Relaxed structures from a DFT study of SiHCH2CHCH2 adsorbed on Co/Si-terminated CoSi(100)

They can include metastable forms and reference structures, such as a clean host or a free molecule. Learned potentials proposed many of the starting structures, and made any amorphous part.

A slab (C3Co48H6Si49), relaxed in rev-vdW-DF2 with the first 48 atoms held:
106
Lattice="12.4992 0 0 -3.1248 9.3744 0 0 0 25" pbc="T T F"
Co 0 2.219 6
Co 6.25 2.219 6
Co 3.125 5.344 6
Co 9.374 5.344 6
Co 0 8.469 6
Co 6.25 8.469 6
Si 0.983 0 6.055
Si 7.232 0 6.055
Si 4.107 3.125 6.055
Si 10.357 3.125 6.055
Si 0.983 6.25 6.055
Si 7.232 6.25 6.055
Si 4.687 0.58 6.874
Si 10.937 0.58 6.874
Co 2.468 1.562 6.929
Co 8.718 1.562 6.929
Si 1.562 3.704 6.874
Si 7.812 3.704 6.874
Co -0.657 4.687 6.929
Co 5.593 4.687 6.929
Si -1.562 6.829 6.874
Si 4.687 6.829 6.874
Co 2.468 7.812 6.929
Co 8.718 7.812 6.929
Co 4.687 2.468 8.21
Co 10.937 2.468 8.21
Co 1.562 5.593 8.21
Co 7.812 5.593 8.21
Co -1.562 8.718 8.21
Co 4.687 8.718 8.21
Si 0.58 1.562 8.264
Si 6.829 1.562 8.264
Si 3.704 4.687 8.264
Si 9.954 4.687 8.264
Si 0.58 7.812 8.264
Si 6.829 7.812 8.264
Co 5.344 0 9.139
Co 11.594 0 9.139
Si 3.125 0.983 9.084
Si 9.374 0.983 9.084
Co 2.219 3.125 9.139
Co 8.469 3.125 9.139
Si 0 4.107 9.084
Si 6.25 4.107 9.084
Co -0.906 6.25 9.139
Co 5.344 6.25 9.139
Si 3.125 7.232 9.084
Si 9.374 7.232 9.084
Co 0.011 2.234 10.417
Co 6.255 2.212 10.429
Co 3.146 5.343 10.421
Co 9.378 5.335 10.419
Co 0.023 8.469 10.41
Co 6.26 8.473 10.426
Si 0.989 0.005 10.468
Si 4.105 3.114 10.505
Si 10.354 3.131 10.488
Si 0.993 6.26 10.485
Si 7.225 6.252 10.501
Si 4.109 9.373 10.505
Si 4.682 0.561 11.323
Si 10.952 0.572 11.32
Co 8.741 1.529 11.322
Si 1.592 3.717 11.287
Si 7.814 3.682 11.304
Co -0.657 4.698 11.34
Co 5.604 4.655 11.318
Si -1.552 6.785 11.289
Si 4.702 6.824 11.308
Co 2.501 7.789 11.308
Co 8.707 7.814 11.32
Co 2.487 1.523 11.35
Co -1.498 8.626 12.535
Co 4.713 2.474 12.629
Co 10.967 2.501 12.603
Co 1.615 5.634 12.596
Co 7.849 5.592 12.614
Co 4.767 8.747 12.636
Si 0.59 1.625 12.705
Si 6.846 1.543 12.848
Si 0.618 7.787 12.837
Si 3.733 4.681 12.879
Si 9.983 4.653 12.857
Si 6.9 7.822 12.922
Co 2.18 3.112 13.39
Co 8.461 3.058 13.414
Si 0.094 4.087 13.439
Co 5.352 6.207 13.397
Si 9.412 7.138 13.409
Co 2.201 9.316 13.421
Si 9.509 0.953 13.491
Si 6.333 4.05 13.471
Si 3.232 7.208 13.475
Co 8.611 9.34 13.534
Si 3.174 0.957 13.625
Co -0.915 6.189 13.608
Si -1.877 9.213 14.694
H 12.124 0.327 15.07
C -0.88 5.514 15.59
C -0.549 6.886 15.572
H 0.517 7.14 15.603
H -0.091 4.796 15.842
H 10.62 5.203 15.908
C -1.462 7.964 16.091
H -2.422 7.544 16.436
H -0.996 8.49 16.941

A slab (C3Co48H6Si49), relaxed in rev-vdW-DF2 with the first 48 atoms held:
106
Lattice="12.4992 0 0 -3.1248 9.3744 0 0 0 25" pbc="T T F"
Co 0 2.219 6
Co 6.25 2.219 6
Co 3.125 5.344 6
Co 9.374 5.344 6
Co 0 8.469 6
Co 6.25 8.469 6
Si 0.983 0 6.055
Si 7.232 0 6.055
Si 4.107 3.125 6.055
Si 10.357 3.125 6.055
Si 0.983 6.25 6.055
Si 7.232 6.25 6.055
Si 4.687 0.58 6.874
Si 10.937 0.58 6.874
Co 2.468 1.562 6.929
Co 8.718 1.562 6.929
Si 1.562 3.704 6.874
Si 7.812 3.704 6.874
Co -0.657 4.687 6.929
Co 5.593 4.687 6.929
Si -1.562 6.829 6.874
Si 4.687 6.829 6.874
Co 2.468 7.812 6.929
Co 8.718 7.812 6.929
Co 4.687 2.468 8.21
Co 10.937 2.468 8.21
Co 1.562 5.593 8.21
Co 7.812 5.593 8.21
Co -1.562 8.718 8.21
Co 4.687 8.718 8.21
Si 0.58 1.562 8.264
Si 6.829 1.562 8.264
Si 3.704 4.687 8.264
Si 9.954 4.687 8.264
Si 0.58 7.812 8.264
Si 6.829 7.812 8.264
Co 5.344 0 9.139
Co 11.594 0 9.139
Si 3.125 0.983 9.084
Si 9.374 0.983 9.084
Co 2.219 3.125 9.139
Co 8.469 3.125 9.139
Si 0 4.107 9.084
Si 6.25 4.107 9.084
Co -0.906 6.25 9.139
Co 5.344 6.25 9.139
Si 3.125 7.232 9.084
Si 9.374 7.232 9.084
Co 0.002 2.205 10.419
Co 6.268 2.219 10.424
Co 3.148 5.342 10.412
Co 9.384 5.351 10.427
Co 0.011 8.48 10.417
Co 6.256 8.461 10.432
Si 0.982 0.001 10.485
Si 4.117 3.137 10.485
Si 10.35 3.129 10.499
Si 7.234 6.25 10.505
Si 0.99 6.253 10.47
Si 4.105 9.366 10.505
Si 4.713 0.597 11.284
Si 10.938 0.559 11.306
Co 8.731 1.533 11.318
Co 2.471 1.568 11.334
Si 1.572 3.658 11.279
Si 7.827 3.702 11.307
Co -0.67 4.693 11.309
Co 5.625 4.665 11.314
Si -1.544 6.821 11.324
Si 4.68 6.81 11.325
Co 2.486 7.774 11.347
Co 8.744 7.781 11.326
Co 1.63 5.488 12.542
Co 4.725 2.522 12.605
Co 10.975 2.477 12.618
Co 7.892 5.626 12.638
Co -1.533 8.747 12.608
Co 4.715 8.728 12.626
Si 0.591 7.873 12.709
Si 0.597 1.514 12.82
Si 3.734 4.653 12.846
Si 6.842 7.792 12.84
Si 6.856 1.565 12.881
Si 10.025 4.703 12.925
Si 3.223 0.956 13.446
Co 8.477 3.087 13.396
Si 0.035 4.018 13.388
Co 5.323 6.19 13.427
Co 8.456 9.308 13.424
Co 2.181 9.372 13.379
Si 9.455 0.931 13.473
Si 6.362 4.082 13.475
Si 9.51 7.2 13.498
Co 2.16 3.026 13.626
Co -0.748 6.202 13.551
Si 3.176 7.227 13.612
Si 1.276 6.126 14.697
H -0.363 6.536 15.096
C 2.524 2.435 15.572
C 1.534 3.454 15.609
H 3.552 2.694 15.846
H 0.508 3.119 15.812
H 2.223 1.421 15.857
C 1.826 4.866 16.039
H 2.91 5.021 16.162
H 1.335 5.096 17

A slab (C3Co48H6Si49), relaxed in rev-vdW-DF2 with the first 48 atoms held:
106
Lattice="12.4992 0 0 -3.1248 9.3744 0 0 0 25" pbc="T T F"
Co 0 2.219 6
Co 6.25 2.219 6
Co 3.125 5.344 6
Co 9.374 5.344 6
Co 0 8.469 6
Co 6.25 8.469 6
Si 0.983 0 6.055
Si 7.232 0 6.055
Si 4.107 3.125 6.055
Si 10.357 3.125 6.055
Si 0.983 6.25 6.055
Si 7.232 6.25 6.055
Si 4.687 0.58 6.874
Si 10.937 0.58 6.874
Co 2.468 1.562 6.929
Co 8.718 1.562 6.929
Si 1.562 3.704 6.874
Si 7.812 3.704 6.874
Co -0.657 4.687 6.929
Co 5.593 4.687 6.929
Si -1.562 6.829 6.874
Si 4.687 6.829 6.874
Co 2.468 7.812 6.929
Co 8.718 7.812 6.929
Co 4.687 2.468 8.21
Co 10.937 2.468 8.21
Co 1.562 5.593 8.21
Co 7.812 5.593 8.21
Co -1.562 8.718 8.21
Co 4.687 8.718 8.21
Si 0.58 1.562 8.264
Si 6.829 1.562 8.264
Si 3.704 4.687 8.264
Si 9.954 4.687 8.264
Si 0.58 7.812 8.264
Si 6.829 7.812 8.264
Co 5.344 0 9.139
Co 11.594 0 9.139
Si 3.125 0.983 9.084
Si 9.374 0.983 9.084
Co 2.219 3.125 9.139
Co 8.469 3.125 9.139
Si 0 4.107 9.084
Si 6.25 4.107 9.084
Co -0.906 6.25 9.139
Co 5.344 6.25 9.139
Si 3.125 7.232 9.084
Si 9.374 7.232 9.084
Co 0.012 2.21 10.423
Co 6.267 2.225 10.428
Co 3.133 5.343 10.421
Co 9.391 5.339 10.419
Co 0.011 8.481 10.427
Co 6.261 8.459 10.427
Si 0.981 0.005 10.505
Si 4.108 3.129 10.48
Si 10.366 3.117 10.492
Si 0.98 6.259 10.48
Si 7.234 6.259 10.489
Si 4.114 9.367 10.493
Si 4.695 0.571 11.31
Si 10.944 0.555 11.31
Co 8.748 1.519 11.307
Si 1.563 3.699 11.3
Si 7.85 3.691 11.28
Co -0.639 4.663 11.3
Co 5.597 4.688 11.334
Si -1.561 6.816 11.303
Si 4.709 6.818 11.335
Co 2.473 7.81 11.299
Co 8.729 7.783 11.315
Co 2.48 1.556 11.371
Co 4.787 2.49 12.604
Co 10.993 2.484 12.613
Co 1.591 5.628 12.598
Co 7.868 5.605 12.591
Co -1.534 8.714 12.621
Co 4.718 8.697 12.625
Si 6.913 1.512 12.846
Si 3.694 4.731 12.759
Si 0.6 1.541 12.864
Si 9.995 4.676 12.85
Si 6.838 7.739 12.919
Si 0.622 7.785 12.863
Co 8.502 3.056 13.379
Si 6.418 4.001 13.39
Co -0.91 6.191 13.412
Co 8.444 9.308 13.415
Co 5.315 0.007 13.46
Si 3.172 0.821 13.489
Si 9.477 0.92 13.476
Co 2.246 3.096 13.485
Si 0.08 4.08 13.456
Si 3.138 7.244 13.464
Si 9.455 7.183 13.48
Co 5.339 6.038 13.62
Si 4.061 2.749 14.692
H 2.397 3.363 15.019
C 4.684 5.323 15.576
C 5.687 6.315 15.621
H 3.645 5.656 15.679
H 6.71 6.039 15.893
H 5.405 7.346 15.853
C 4.869 3.878 16.021
H 5.933 3.616 16.144
H 4.362 3.727 16.988

A slab (C3Co48H6Si49), relaxed in rev-vdW-DF2 with the first 48 atoms held:
106
Lattice="12.4992 0 0 -3.1248 9.3744 0 0 0 25" pbc="T T F"
Co 0 2.219 6
Co 6.25 2.219 6
Co 3.125 5.344 6
Co 9.374 5.344 6
Co 0 8.469 6
Co 6.25 8.469 6
Si 0.983 0 6.055
Si 7.232 0 6.055
Si 4.107 3.125 6.055
Si 10.357 3.125 6.055
Si 0.983 6.25 6.055
Si 7.232 6.25 6.055
Si 4.687 0.58 6.874
Si 10.937 0.58 6.874
Co 2.468 1.562 6.929
Co 8.718 1.562 6.929
Si 1.562 3.704 6.874
Si 7.812 3.704 6.874
Co -0.657 4.687 6.929
Co 5.593 4.687 6.929
Si -1.562 6.829 6.874
Si 4.687 6.829 6.874
Co 2.468 7.812 6.929
Co 8.718 7.812 6.929
Co 4.687 2.468 8.21
Co 10.937 2.468 8.21
Co 1.562 5.593 8.21
Co 7.812 5.593 8.21
Co -1.562 8.718 8.21
Co 4.687 8.718 8.21
Si 0.58 1.562 8.264
Si 6.829 1.562 8.264
Si 3.704 4.687 8.264
Si 9.954 4.687 8.264
Si 0.58 7.812 8.264
Si 6.829 7.812 8.264
Co 5.344 0 9.139
Co 11.594 0 9.139
Si 3.125 0.983 9.084
Si 9.374 0.983 9.084
Co 2.219 3.125 9.139
Co 8.469 3.125 9.139
Si 0 4.107 9.084
Si 6.25 4.107 9.084
Co -0.906 6.25 9.139
Co 5.344 6.25 9.139
Si 3.125 7.232 9.084
Si 9.374 7.232 9.084
Co 0.004 2.224 10.433
Co 6.261 2.213 10.421
Co 3.137 5.349 10.425
Co 9.391 5.346 10.419
Co 0.005 8.464 10.434
Co 6.271 8.462 10.428
Si 0.981 0 10.495
Si 7.239 0.006 10.483
Si 4.106 3.124 10.485
Si 10.355 3.131 10.504
Si 0.984 6.247 10.49
Si 7.238 6.242 10.492
Si 4.709 0.568 11.322
Si 10.942 0.569 11.31
Co 2.47 1.54 11.302
Co 8.733 1.529 11.308
Si 1.551 3.696 11.312
Si 7.819 3.679 11.303
Co 5.612 4.649 11.31
Co -0.658 4.689 11.34
Si -1.544 6.837 11.302
Si 4.714 6.811 11.29
Co 2.489 7.81 11.321
Co 8.75 7.788 11.308
Co 4.723 2.474 12.594
Co 10.98 2.481 12.624
Co 1.6 5.603 12.608
Co 7.852 5.587 12.604
Co 4.735 8.726 12.591
Co -1.498 8.741 12.699
Si 3.739 4.651 12.839
Si 0.656 7.772 12.78
Si 6.849 7.795 12.848
Si 6.843 1.516 12.878
Si 0.598 1.568 12.855
Si 10.008 4.654 12.902
Si 3.185 0.976 13.43
Co 2.194 3.089 13.418
Co 8.458 3.058 13.401
Co 5.348 6.179 13.394
Si 3.248 7.147 13.42
Si 9.402 7.121 13.414
Co 8.473 9.296 13.415
Si 9.464 0.938 13.471
Si 6.345 4.038 13.473
Si 0.073 4.113 13.531
Co -0.905 6.266 13.478
Co 2.218 9.251 13.562
Si -1.125 7.993 14.936
C 5.728 0.346 15.532
C 1.728 8.621 15.587
H 6.798 0.193 15.695
H 2.169 7.63 15.75
H 5.356 1.342 15.788
H -2.299 8.203 15.868
C 0.301 8.71 16.032
H 3.144 0.383 16.248
H 0.183 8.155 16.982

A slab (C3Co48H6Si49), relaxed in rev-vdW-DF2 with the first 48 atoms held:
106
Lattice="12.4992 0 0 -3.1248 9.3744 0 0 0 25" pbc="T T F"
Co 0 2.219 6
Co 6.25 2.219 6
Co 3.125 5.344 6
Co 9.374 5.344 6
Co 0 8.469 6
Co 6.25 8.469 6
Si 0.983 0 6.055
Si 7.232 0 6.055
Si 4.107 3.125 6.055
Si 10.357 3.125 6.055
Si 0.983 6.25 6.055
Si 7.232 6.25 6.055
Si 4.687 0.58 6.874
Si 10.937 0.58 6.874
Co 2.468 1.562 6.929
Co 8.718 1.562 6.929
Si 1.562 3.704 6.874
Si 7.812 3.704 6.874
Co -0.657 4.687 6.929
Co 5.593 4.687 6.929
Si -1.562 6.829 6.874
Si 4.687 6.829 6.874
Co 2.468 7.812 6.929
Co 8.718 7.812 6.929
Co 4.687 2.468 8.21
Co 10.937 2.468 8.21
Co 1.562 5.593 8.21
Co 7.812 5.593 8.21
Co -1.562 8.718 8.21
Co 4.687 8.718 8.21
Si 0.58 1.562 8.264
Si 6.829 1.562 8.264
Si 3.704 4.687 8.264
Si 9.954 4.687 8.264
Si 0.58 7.812 8.264
Si 6.829 7.812 8.264
Co 5.344 0 9.139
Co 11.594 0 9.139
Si 3.125 0.983 9.084
Si 9.374 0.983 9.084
Co 2.219 3.125 9.139
Co 8.469 3.125 9.139
Si 0 4.107 9.084
Si 6.25 4.107 9.084
Co -0.906 6.25 9.139
Co 5.344 6.25 9.139
Si 3.125 7.232 9.084
Si 9.374 7.232 9.084
Co 0.01 2.226 10.42
Co 6.268 2.205 10.418
Co 3.136 5.344 10.413
Co 9.395 5.344 10.425
Co 0.017 8.484 10.436
Co 6.255 8.463 10.423
Si 0.989 0.02 10.505
Si 4.122 3.113 10.478
Si 10.355 3.123 10.498
Si 7.238 6.249 10.489
Si 0.98 6.283 10.456
Si 4.1 9.362 10.508
Si 4.697 0.562 11.323
Si 10.943 0.56 11.299
Co 8.736 1.524 11.313
Si 1.562 3.689 11.282
Si 7.833 3.685 11.3
Co -0.674 4.7 11.342
Co 5.655 4.655 11.286
Si -1.534 6.832 11.326
Si 4.684 6.819 11.311
Co 8.732 7.788 11.288
Co 2.462 1.585 11.367
Co 2.484 7.772 11.357
Co 1.58 5.561 12.537
Co 4.744 2.481 12.594
Co 10.984 2.452 12.612
Co 7.885 5.619 12.62
Co -1.515 8.738 12.623
Co 4.722 8.718 12.627
Si 3.788 4.661 12.688
Si 6.859 1.534 12.856
Si 9.991 4.662 12.864
Si 0.6 7.791 12.854
Si 6.851 7.795 12.857
Si 0.655 1.538 12.951
Co 8.473 3.064 13.396
Si 0.022 3.986 13.417
Co 5.348 6.163 13.388
Si 9.454 7.203 13.404
Co 2.191 9.326 13.437
Co 8.473 9.313 13.401
Si 9.466 0.915 13.47
Si 3.215 0.989 13.526
Si 6.366 4.058 13.467
Co 2.245 3.183 13.554
Co -0.852 6.122 13.621
Si 3.225 7.183 13.625
Si 1.986 5.213 14.699
H 2.626 3.691 15.085
C -1.599 6.101 15.578
C -0.266 6.545 15.632
H -0.086 7.625 15.674
H 10.103 6.829 15.766
H 10.652 5.083 15.892
C 0.848 5.683 16.159
H 0.461 4.74 16.581
H 1.427 6.2 16.939
